Relaxed structures: In0.25Ga0.75As0.0625Sb0.9375/AlAs0.375Sb0.625 on GaSb(001)

Each layer is strained to the substrate's lattice, and an alloy is one quasirandom cell.

A superlattice of the two layers (Al24As13Ga18In6Sb35), relaxed in r2SCAN:
96
Lattice="8.6394 0 0 0 8.6394 0 0 0 36.3014" pbc="T T T"
Ga 4.298 4.307 0.682
Ga 4.362 0.016 0.813
In 0.034 4.229 0.757
In 8.574 0.078 0.852
As 6.365 0.025 2.339
Sb 6.365 4.299 2.306
Sb 2.249 0.016 2.425
Sb 2.284 4.305 2.378
Ga 6.421 6.562 3.736
Ga 6.397 2.081 3.804
Ga 2.228 2.178 3.935
Ga 2.204 6.462 3.902
Sb 8.606 2.225 5.322
Sb 8.586 6.418 5.288
Sb 4.367 6.494 5.42
Sb 4.347 2.142 5.494
Ga 8.59 4.337 6.94
Ga 4.359 4.344 6.971
Ga 4.349 8.611 6.998
In 8.613 8.626 6.99
Sb 2.165 4.4 8.47
Sb 6.464 4.323 8.563
Sb 2.264 8.55 8.57
Sb 6.378 0 8.657
Ga 6.408 2.185 10.147
Ga 6.44 6.456 10.143
In 2.216 2.171 10.18
Ga 2.233 6.462 10.159
Sb 8.638 6.501 11.584
Sb 8.52 2.138 11.683
Sb 4.361 6.468 11.802
Sb 4.43 2.162 11.898
In 8.611 4.352 13.33
Ga 4.367 4.341 13.39
Ga 4.446 8.612 13.435
In 8.513 8.605 13.418
Sb 2.24 4.328 14.937
Sb 2.243 8.629 14.92
Sb 6.415 4.347 15.041
As 6.391 8.612 15.028
Ga 2.18 2.151 16.429
Ga 6.452 2.061 16.456
Ga 2.194 6.488 16.462
Ga 6.442 6.579 16.515
Sb 0.031 2.137 17.975
Sb 4.285 2.139 18.002
Sb 0.038 6.503 17.997
Sb 4.28 6.502 18.069
Al 0.11 4.316 19.54
Al 0.134 0.005 19.584
Al 4.191 0.03 19.6
Al 4.216 4.292 19.558
Sb 6.477 0.02 20.996
As 2.167 4.303 21
Sb 6.478 4.302 20.988
As 2.167 0.02 21.05
Al 2.235 6.473 22.349
Al 2.166 2.17 22.412
Al 6.377 6.48 22.492
Al 6.48 2.163 22.555
As 0.031 2.165 23.816
As 4.291 2.165 23.811
As 4.275 6.478 23.82
Sb 0.021 6.478 23.878
Al 4.301 0.011 25.156
Al 4.303 4.313 25.16
Al 0.012 0.139 25.274
Al 0.01 4.184 25.279
Sb 2.194 0.045 26.772
Sb 6.441 0.043 26.781
Sb 2.194 4.278 26.771
Sb 6.441 4.28 26.781
Al 2.16 6.479 28.248
Al 6.483 6.479 28.306
Al 2.276 2.163 28.373
Al 6.352 2.164 28.422
Sb 0.032 2.165 29.848
As 4.277 2.166 29.834
Sb 4.286 6.476 29.825
Sb 0.042 6.475 29.853
Al 4.216 0.118 31.258
Al 4.209 4.204 31.278
Al 0.128 0.006 31.409
Al 0.133 4.314 31.428
As 2.234 0.033 32.773
Sb 6.431 0.035 32.751
As 2.234 4.287 32.816
Sb 6.431 4.284 32.767
Al 2.325 6.503 34.102
Al 2.213 2.133 34.201
Al 6.305 6.485 34.233
Al 6.452 2.153 34.342
As 0.037 2.127 35.491
Sb 0.022 6.501 35.466
As 4.304 2.135 35.666
As 4.289 6.504 35.678
